Relaxed structures from a DFT study of MoN(CO) adsorbed on Mo(110)

They can include metastable forms and reference structures, such as a clean host or a free molecule. Learned potentials proposed many of the starting structures, and made any amorphous part.

A slab (CMo65NO), relaxed in rev-vdW-DF2 with the first 32 atoms held:
68
Lattice="10.9074 0 0 -3.6358 10.2836 0 0 0 22.5" pbc="T T F"
Mo 0 0 6
Mo 2.727 0 6
Mo 5.454 0 6
Mo 8.181 0 6
Mo -0.909 2.571 6
Mo 1.818 2.571 6
Mo 4.545 2.571 6
Mo 7.272 2.571 6
Mo -1.818 5.142 6
Mo 0.909 5.142 6
Mo 3.636 5.142 6
Mo 6.363 5.142 6
Mo -2.727 7.713 6
Mo 0 7.713 6
Mo 2.727 7.713 6
Mo 5.454 7.713 6
Mo 0.909 1.285 8.226
Mo 3.636 1.285 8.226
Mo 6.363 1.285 8.226
Mo 9.089 1.285 8.226
Mo 0 3.856 8.226
Mo 2.727 3.856 8.226
Mo 5.454 3.856 8.226
Mo 8.181 3.856 8.226
Mo -0.909 6.427 8.226
Mo 1.818 6.427 8.226
Mo 4.545 6.427 8.226
Mo 7.272 6.427 8.226
Mo -1.818 8.998 8.226
Mo 0.909 8.998 8.226
Mo 3.636 8.998 8.226
Mo 6.363 8.998 8.226
Mo 5.469 0.033 10.438
Mo 4.56 2.58 10.441
Mo 9.082 5.086 10.434
Mo 8.158 7.71 10.445
Mo 0.007 0.009 10.471
Mo 2.744 0.002 10.478
Mo 8.192 0.002 10.466
Mo -0.89 2.548 10.456
Mo 1.816 2.559 10.512
Mo 7.276 2.566 10.47
Mo 0.895 5.136 10.486
Mo 3.63 5.141 10.464
Mo 6.353 5.143 10.463
Mo 0.005 7.717 10.45
Mo 2.731 7.72 10.457
Mo 5.451 7.715 10.452
Mo 6.347 1.272 12.582
Mo 9.155 1.317 12.609
Mo 2.81 3.829 12.589
Mo 5.434 3.825 12.601
Mo 8.191 3.853 12.561
Mo 4.527 6.425 12.616
Mo 7.212 6.427 12.604
Mo -1.048 6.457 12.578
Mo -1.887 8.97 12.643
Mo 3.669 8.981 12.607
Mo 6.361 8.993 12.607
Mo 3.666 1.216 12.689
Mo 0.876 1.336 12.68
Mo 1.853 6.367 12.697
Mo 0.995 8.986 12.652
Mo 0.07 3.961 12.79
N 0.34 5.623 13.936
C -0.566 9.626 14.325
O 2.468 0.524 14.369
Mo -0.031 7.683 14.46

A slab (CMo65NO), relaxed in rev-vdW-DF2 with the first 32 atoms held:
68
Lattice="10.9074 0 0 -3.6358 10.2836 0 0 0 22.5" pbc="T T F"
Mo 0 0 6
Mo 2.727 0 6
Mo 5.454 0 6
Mo 8.181 0 6
Mo -0.909 2.571 6
Mo 1.818 2.571 6
Mo 4.545 2.571 6
Mo 7.272 2.571 6
Mo -1.818 5.142 6
Mo 0.909 5.142 6
Mo 3.636 5.142 6
Mo 6.363 5.142 6
Mo -2.727 7.713 6
Mo 0 7.713 6
Mo 2.727 7.713 6
Mo 5.454 7.713 6
Mo 0.909 1.285 8.226
Mo 3.636 1.285 8.226
Mo 6.363 1.285 8.226
Mo 9.089 1.285 8.226
Mo 0 3.856 8.226
Mo 2.727 3.856 8.226
Mo 5.454 3.856 8.226
Mo 8.181 3.856 8.226
Mo -0.909 6.427 8.226
Mo 1.818 6.427 8.226
Mo 4.545 6.427 8.226
Mo 7.272 6.427 8.226
Mo -1.818 8.998 8.226
Mo 0.909 8.998 8.226
Mo 3.636 8.998 8.226
Mo 6.363 8.998 8.226
Mo 2.728 0.007 10.447
Mo 9.977 2.545 10.443
Mo 0.027 7.746 10.424
Mo 7.272 10.274 10.45
Mo 5.459 0.009 10.466
Mo 1.83 2.559 10.454
Mo 4.552 2.577 10.466
Mo 7.266 2.554 10.452
Mo 6.372 5.133 10.484
Mo 9.085 5.116 10.463
Mo 0.921 5.165 10.486
Mo 3.631 5.154 10.483
Mo 2.735 7.726 10.457
Mo 5.447 7.708 10.465
Mo 8.172 7.712 10.464
Mo 4.546 10.276 10.471
Mo 0.959 1.225 12.617
Mo 3.656 1.288 12.608
Mo 6.404 1.323 12.596
Mo 9.112 1.294 12.579
Mo 0.067 3.724 12.637
Mo 5.481 3.87 12.605
Mo 4.531 6.4 12.619
Mo -0.941 6.547 12.599
Mo 0.898 8.983 12.574
Mo 3.609 8.955 12.596
Mo 6.35 8.985 12.614
Mo -1.846 9.054 12.602
Mo 2.792 3.807 12.727
Mo 8.25 3.921 12.713
Mo 1.728 6.354 12.737
Mo 7.204 6.487 12.706
N 8.561 5.586 13.925
C 1.616 4.652 14.218
Mo -0.502 5.093 14.571
O 1.303 4.676 15.483

A slab (CMo65NO), relaxed in rev-vdW-DF2 with the first 32 atoms held:
68
Lattice="10.9074 0 0 -3.6358 10.2836 0 0 0 22.5" pbc="T T F"
Mo 0 0 6
Mo 2.727 0 6
Mo 5.454 0 6
Mo 8.181 0 6
Mo -0.909 2.571 6
Mo 1.818 2.571 6
Mo 4.545 2.571 6
Mo 7.272 2.571 6
Mo -1.818 5.142 6
Mo 0.909 5.142 6
Mo 3.636 5.142 6
Mo 6.363 5.142 6
Mo -2.727 7.713 6
Mo 0 7.713 6
Mo 2.727 7.713 6
Mo 5.454 7.713 6
Mo 0.909 1.285 8.226
Mo 3.636 1.285 8.226
Mo 6.363 1.285 8.226
Mo 9.089 1.285 8.226
Mo 0 3.856 8.226
Mo 2.727 3.856 8.226
Mo 5.454 3.856 8.226
Mo 8.181 3.856 8.226
Mo -0.909 6.427 8.226
Mo 1.818 6.427 8.226
Mo 4.545 6.427 8.226
Mo 7.272 6.427 8.226
Mo -1.818 8.998 8.226
Mo 0.909 8.998 8.226
Mo 3.636 8.998 8.226
Mo 6.363 8.998 8.226
Mo 8.185 0.004 10.45
Mo -0.894 2.604 10.438
Mo -1.803 5.151 10.441
Mo 2.719 7.657 10.434
Mo 1.795 10.281 10.445
Mo 0.004 0.008 10.457
Mo 2.724 0.003 10.452
Mo 1.829 2.573 10.467
Mo 4.551 2.58 10.47
Mo 7.289 2.573 10.477
Mo 0.913 5.137 10.47
Mo 3.655 5.119 10.457
Mo 6.361 5.13 10.512
Mo -0.01 7.714 10.463
Mo 5.44 7.707 10.486
Mo 8.174 7.712 10.464
Mo 0.941 1.268 12.607
Mo 3.634 1.281 12.607
Mo 6.293 1.258 12.641
Mo -0.017 3.843 12.582
Mo 2.793 3.888 12.609
Mo -0.928 6.396 12.601
Mo 1.828 6.424 12.561
Mo 7.354 6.401 12.589
Mo -1.835 8.996 12.616
Mo 0.849 8.998 12.604
Mo 3.497 9.029 12.577
Mo 9.174 1.272 12.652
Mo 8.21 3.787 12.689
Mo 5.421 3.908 12.682
Mo 6.398 8.938 12.697
Mo 4.615 6.532 12.789
N 4.885 8.195 13.936
C 7.612 1.915 14.325
O 7.017 3.1 14.373
Mo 4.511 10.257 14.46

A slab (CMo65NO), relaxed in rev-vdW-DF2 with the first 32 atoms held:
68
Lattice="10.9074 0 0 -3.6358 10.2836 0 0 0 22.5" pbc="T T F"
Mo 0 0 6
Mo 2.727 0 6
Mo 5.454 0 6
Mo 8.181 0 6
Mo -0.909 2.571 6
Mo 1.818 2.571 6
Mo 4.545 2.571 6
Mo 7.272 2.571 6
Mo -1.818 5.142 6
Mo 0.909 5.142 6
Mo 3.636 5.142 6
Mo 6.363 5.142 6
Mo -2.727 7.713 6
Mo 0 7.713 6
Mo 2.727 7.713 6
Mo 5.454 7.713 6
Mo 0.909 1.285 8.226
Mo 3.636 1.285 8.226
Mo 6.363 1.285 8.226
Mo 9.089 1.285 8.226
Mo 0 3.856 8.226
Mo 2.727 3.856 8.226
Mo 5.454 3.856 8.226
Mo 8.181 3.856 8.226
Mo -0.909 6.427 8.226
Mo 1.818 6.427 8.226
Mo 4.545 6.427 8.226
Mo 7.272 6.427 8.226
Mo -1.818 8.998 8.226
Mo 0.909 8.998 8.226
Mo 3.636 8.998 8.226
Mo 6.363 8.998 8.226
Mo 7.28 2.601 10.442
Mo -0.039 7.689 10.431
Mo 2.72 7.685 10.42
Mo 5.47 0 10.46
Mo 8.174 0.017 10.479
Mo 1.817 2.572 10.462
Mo 4.55 2.58 10.46
Mo 9.993 2.566 10.461
Mo -1.819 5.142 10.47
Mo 0.909 5.13 10.46
Mo 3.644 5.142 10.457
Mo 6.358 5.155 10.471
Mo 5.444 7.722 10.479
Mo 8.159 7.721 10.453
Mo -3.63 10.265 10.491
Mo -0.907 10.267 10.487
Mo 9.077 1.312 12.615
Mo 0.829 1.367 12.598
Mo 2.725 3.845 12.618
Mo 8.161 3.843 12.582
Mo -0.004 3.859 12.62
Mo 5.433 3.867 12.615
Mo -0.911 6.431 12.563
Mo 1.85 6.388 12.593
Mo 4.551 6.447 12.618
Mo 7.289 6.482 12.602
Mo 0.999 8.881 12.569
Mo 6.444 9.013 12.634
Mo 3.564 1.322 12.687
Mo 6.301 1.313 12.67
Mo 3.69 8.987 12.777
Mo -1.718 9.091 12.756
N -0.224 9.948 13.92
Mo 1.695 10.251 14.529
C 3.798 9.56 14.658
O 3.497 9.979 15.779

A slab (CMo65NO), relaxed in rev-vdW-DF2 with the first 32 atoms held:
68
Lattice="10.9074 0 0 -3.6358 10.2836 0 0 0 22.5" pbc="T T F"
Mo 0 0 6
Mo 2.727 0 6
Mo 5.454 0 6
Mo 8.181 0 6
Mo -0.909 2.571 6
Mo 1.818 2.571 6
Mo 4.545 2.571 6
Mo 7.272 2.571 6
Mo -1.818 5.142 6
Mo 0.909 5.142 6
Mo 3.636 5.142 6
Mo 6.363 5.142 6
Mo -2.727 7.713 6
Mo 0 7.713 6
Mo 2.727 7.713 6
Mo 5.454 7.713 6
Mo 0.909 1.285 8.226
Mo 3.636 1.285 8.226
Mo 6.363 1.285 8.226
Mo 9.089 1.285 8.226
Mo 0 3.856 8.226
Mo 2.727 3.856 8.226
Mo 5.454 3.856 8.226
Mo 8.181 3.856 8.226
Mo -0.909 6.427 8.226
Mo 1.818 6.427 8.226
Mo 4.545 6.427 8.226
Mo 7.272 6.427 8.226
Mo -1.818 8.998 8.226
Mo 0.909 8.998 8.226
Mo 3.636 8.998 8.226
Mo 6.363 8.998 8.226
Mo -0.9 2.59 10.449
Mo 3.633 5.124 10.433
Mo -0.021 7.715 10.449
Mo 2.703 7.67 10.43
Mo 0.013 0.025 10.451
Mo 8.19 0.008 10.458
Mo 1.824 2.576 10.464
Mo 4.549 2.574 10.467
Mo 7.278 2.582 10.456
Mo 0.902 5.138 10.469
Mo -1.821 5.154 10.462
Mo 6.343 5.157 10.484
Mo -2.73 7.723 10.478
Mo 5.457 7.705 10.463
Mo -0.903 10.273 10.481
Mo 1.815 10.269 10.48
Mo 1.832 6.423 12.548
Mo 3.645 8.926 12.543
Mo 0.878 1.275 12.622
Mo 3.554 1.356 12.608
Mo -0.042 3.832 12.58
Mo 2.734 3.845 12.608
Mo 5.446 3.849 12.607
Mo 8.169 3.833 12.62
Mo 7.352 6.401 12.603
Mo -0.901 6.471 12.616
Mo -1.78 9.016 12.621
Mo 6.302 1.328 12.683
Mo 9.061 1.256 12.682
Mo 6.41 8.984 12.693
Mo 0.968 9.083 12.741
Mo 4.556 6.436 12.768
N 2.427 9.988 13.939
C 5.133 8.185 14.172
Mo 4.357 10.109 14.539
O 4.89 7.035 14.753

A slab (CMo65NO), relaxed in rev-vdW-DF2 with the first 32 atoms held:
68
Lattice="10.9074 0 0 -3.6358 10.2836 0 0 0 22.5" pbc="T T F"
Mo 0 0 6
Mo 2.727 0 6
Mo 5.454 0 6
Mo 8.181 0 6
Mo -0.909 2.571 6
Mo 1.818 2.571 6
Mo 4.545 2.571 6
Mo 7.272 2.571 6
Mo -1.818 5.142 6
Mo 0.909 5.142 6
Mo 3.636 5.142 6
Mo 6.363 5.142 6
Mo -2.727 7.713 6
Mo 0 7.713 6
Mo 2.727 7.713 6
Mo 5.454 7.713 6
Mo 0.909 1.285 8.226
Mo 3.636 1.285 8.226
Mo 6.363 1.285 8.226
Mo 9.089 1.285 8.226
Mo 0 3.856 8.226
Mo 2.727 3.856 8.226
Mo 5.454 3.856 8.226
Mo 8.181 3.856 8.226
Mo -0.909 6.427 8.226
Mo 1.818 6.427 8.226
Mo 4.545 6.427 8.226
Mo 7.272 6.427 8.226
Mo -1.818 8.998 8.226
Mo 0.909 8.998 8.226
Mo 3.636 8.998 8.226
Mo 6.363 8.998 8.226
Mo -1.792 5.175 10.424
Mo -2.726 7.72 10.447
Mo 5.454 7.703 10.45
Mo 4.523 10.257 10.443
Mo 2.733 0.007 10.466
Mo 7.266 2.545 10.463
Mo -0.898 2.594 10.485
Mo 1.813 2.584 10.482
Mo 4.554 2.563 10.484
Mo 3.628 5.138 10.465
Mo 6.354 5.141 10.464
Mo 0.916 5.156 10.457
Mo 0.005 7.722 10.466
Mo 2.728 7.705 10.471
Mo -3.624 10.272 10.454
Mo 1.812 10.267 10.452
Mo 9.155 1.154 12.638
Mo 3.662 1.299 12.605
Mo 2.712 3.83 12.619
Mo 8.147 3.976 12.599
Mo -0.921 6.412 12.574
Mo 1.79 6.384 12.596
Mo 4.532 6.415 12.614
Mo 7.243 6.484 12.602
Mo 6.412 8.938 12.617
Mo -1.799 9.001 12.608
Mo 0.949 9.037 12.596
Mo 3.657 9.007 12.579
Mo 0.974 1.237 12.727
Mo 6.431 1.351 12.713
Mo -0.091 3.784 12.736
Mo 5.385 3.917 12.706
N 6.742 3.015 13.924
C -0.202 2.082 14.218
Mo 8.587 2.523 14.571
O -0.514 2.107 15.483
